Relaxed crystal structures

NaCaReO5 (P4/nmm), relaxed in r2SCAN:
{"group": "P4/nmm", "origin": 2, "cell": {"a": 5.511, "c": 8.391}, "sites": [["Ca", "2a", 0.75, 0.25, 0], ["Re", "2c", 0.25, 0.25, 0.2351], ["Na", "2c", 0.25, 0.25, 0.7106], ["O", "2c", 0.25, 0.25, 0.4401], ["O", "8j", 0.4747, 0.4747, 0.1696]]}

TlCaReO5 (Cmcm), relaxed in r2SCAN:
{"group": "Cmcm", "cell": {"a": 5.52, "b": 16.743, "c": 5.593}, "sites": [["Tl", "4c", 0, 0.0729, 0.25], ["Ca", "4c", 0, 0.749, 0.25], ["Re", "4c", 0, 0.3668, 0.25], ["O", "4c", 0, 0.469, 0.25], ["O", "16h", 0.2256, 0.3345, 0.0274]]}

KCaReO5 (P4/nmm), relaxed in r2SCAN:
{"group": "P4/nmm", "origin": 2, "cell": {"a": 5.597, "c": 9.263}, "sites": [["K", "2c", 0.25, 0.25, 0.3148], ["Ca", "2a", 0.75, 0.25, 0], ["Re", "2c", 0.25, 0.25, 0.7901], ["O", "2c", 0.25, 0.25, 0.6032], ["O", "8j", 0.0287, 0.0287, 0.8483]]}

KCaReO5 (Cmcm), relaxed in r2SCAN:
{"group": "Cmcm", "cell": {"a": 5.49, "b": 15.833, "c": 5.728}, "sites": [["K", "4c", 0, 0.0699, 0.25], ["Ca", "4c", 0, 0.7468, 0.25], ["Re", "4c", 0, 0.3725, 0.25], ["O", "4c", 0, 0.4815, 0.25], ["O", "16h", 0.2258, 0.3386, 0.0333]]}

RbCaReO5 (Cmcm), relaxed in r2SCAN:
{"group": "Cmcm", "cell": {"a": 5.519, "b": 16.824, "c": 5.724}, "sites": [["Rb", "4c", 0, 0.068, 0.25], ["Ca", "4c", 0, 0.7478, 0.25], ["Re", "4c", 0, 0.3651, 0.25], ["O", "4c", 0, 0.4679, 0.25], ["O", "16h", 0.2244, 0.3333, 0.0331]]}

CsNaCa2Re2O10 (P21/m), relaxed in r2SCAN:
{"group": "P2_1/m", "cell": {"a": 10.963, "b": 5.653, "c": 8.574, "beta": 106.89}, "sites": [["Cs", "2e", 0.7675, 0.25, 0.5884], ["Na", "2e", 0.3142, 0.25, 0.7178], ["Ca", "2e", 0.1169, 0.25, -0.0183], ["Ca", "2e", 0.6327, 0.25, 0.0132], ["Re", "2e", 0.9398, 0.25, 0.2482], ["Re", "2e", 0.4207, 0.25, 0.227], ["O", "2e", 1.0071, 0.25, 0.4561], ["O", "2e", 0.4443, 0.25, 0.4352], ["O", "4f", 0.0288, 0.469, 0.1693], ["O", "4f", 0.8089, 0.4696, 0.1984], ["O", "4f", 0.5279, 0.4706, 0.1778], ["O", "4f", 0.2961, 0.469, 0.1456]]}

CaAgReO5 (P4/nmm), relaxed in r2SCAN:
{"group": "P4/nmm", "origin": 2, "cell": {"a": 5.57, "c": 8.308}, "sites": [["Ca", "2a", 0.75, 0.25, 0], ["Re", "2c", 0.25, 0.25, 0.2355], ["Ag", "2c", 0.25, 0.25, 0.7175], ["O", "2c", 0.25, 0.25, 0.4429], ["O", "8j", 0.4729, 0.4729, 0.1694]]}

RbNaCa2Re2O10 (P4/nmm), relaxed in r2SCAN:
{"group": "P4/nmm", "origin": 2, "cell": {"a": 5.555, "c": 18.067}, "sites": [["Rb", "2c", 0.25, 0.25, 0.5936], ["Na", "2c", 0.25, 0.25, 0.0981], ["Ca", "4f", 0.75, 0.25, 0.2307], ["Re", "2c", 0.25, 0.25, 0.3391], ["Re", "2c", 0.25, 0.25, 0.8774], ["O", "2c", 0.25, 0.25, 0.4353], ["O", "2c", 0.25, 0.25, 0.9725], ["O", "8j", 0.4723, 0.4723, 0.3091], ["O", "8j", 0.4735, 0.4735, 0.8474]]}

CsLiCa2Re2O10 (P4/nmm), relaxed in r2SCAN:
{"group": "P4/nmm", "origin": 2, "cell": {"a": 5.475, "c": 18.025}, "sites": [["Cs", "2c", 0.25, 0.25, 0.5934], ["Li", "2c", 0.25, 0.25, 0.0965], ["Ca", "4f", 0.75, 0.25, 0.214], ["Re", "2c", 0.25, 0.25, 0.3238], ["Re", "2c", 0.25, 0.25, 0.8951], ["O", "2c", 0.25, 0.25, 0.4206], ["O", "2c", 0.25, 0.25, 0.9902], ["O", "8j", 0.475, 0.475, 0.2935], ["O", "8j", 0.4774, 0.4774, 0.865]]}

CsLiCa2Tc2O10 (P4/nmm), relaxed in r2SCAN:
{"group": "P4/nmm", "origin": 2, "cell": {"a": 5.439, "c": 18.052}, "sites": [["Cs", "2c", 0.25, 0.25, 0.5925], ["Li", "2c", 0.25, 0.25, 0.096], ["Ca", "4f", 0.75, 0.25, 0.2142], ["Tc", "2c", 0.25, 0.25, 0.3242], ["Tc", "2c", 0.25, 0.25, 0.8951], ["O", "2c", 0.25, 0.25, 0.4202], ["O", "2c", 0.25, 0.25, 0.9892], ["O", "8j", 0.4754, 0.4754, 0.2938], ["O", "8j", 0.4781, 0.4781, 0.865]]}

CsLiCa2Re2O10 (Cmcm), relaxed in r2SCAN:
{"group": "Cmcm", "cell": {"a": 5.449, "b": 35.034, "c": 5.493}, "sites": [["Cs", "4c", 0, 0.042, 0.25], ["Li", "4c", 0, 0.2996, 0.25], ["Ca", "4c", 0, 0.6396, 0.25], ["Ca", "4c", 0, 0.8599, 0.25], ["Re", "4c", 0, 0.196, 0.25], ["Re", "4c", 0, 0.4168, 0.25], ["O", "4c", 0, 0.245, 0.25], ["O", "4c", 0, 0.4664, 0.25], ["O", "16h", 0.2282, 0.1805, 0.0232], ["O", "16h", 0.2263, 0.4011, 0.0254]]}

CsLiCa2Re2O10 (P21), relaxed in r2SCAN:
{"group": "P2_1", "cell": {"a": 5.559, "b": 5.551, "c": 15.903, "beta": 95.35}, "sites": [["Cs", "2a", 0.2632, 0.47, 0.324], ["Li", "2a", 0.2479, -0.0361, 0.1049], ["Ca", "2a", 0.7075, -0.0071, -0.0163], ["Ca", "2a", 0.7556, 0.9211, 0.2036], ["Re", "2a", 0.8214, 0.4392, 0.1253], ["Re", "2a", 0.7547, 1.013, 0.404], ["O", "2a", 0.8675, 0.4092, 0.0102], ["O", "2a", 0.7366, 0.5023, 0.231], ["O", "2a", 0.0689, 0.6605, 0.1399], ["O", "2a", 0.5558, 0.2161, 0.1054], ["O", "2a", 1.0224, 0.1841, 0.1549], ["O", "2a", 0.5994, 0.7094, 0.0885], ["O", "2a", 0.0075, 0.9532, 0.3506], ["O", "2a", 0.5187, 0.98, 0.3239], ["O", "2a", 0.763, 0.305, 0.439], ["O", "2a", 0.7246, 0.816, 0.4854]]}
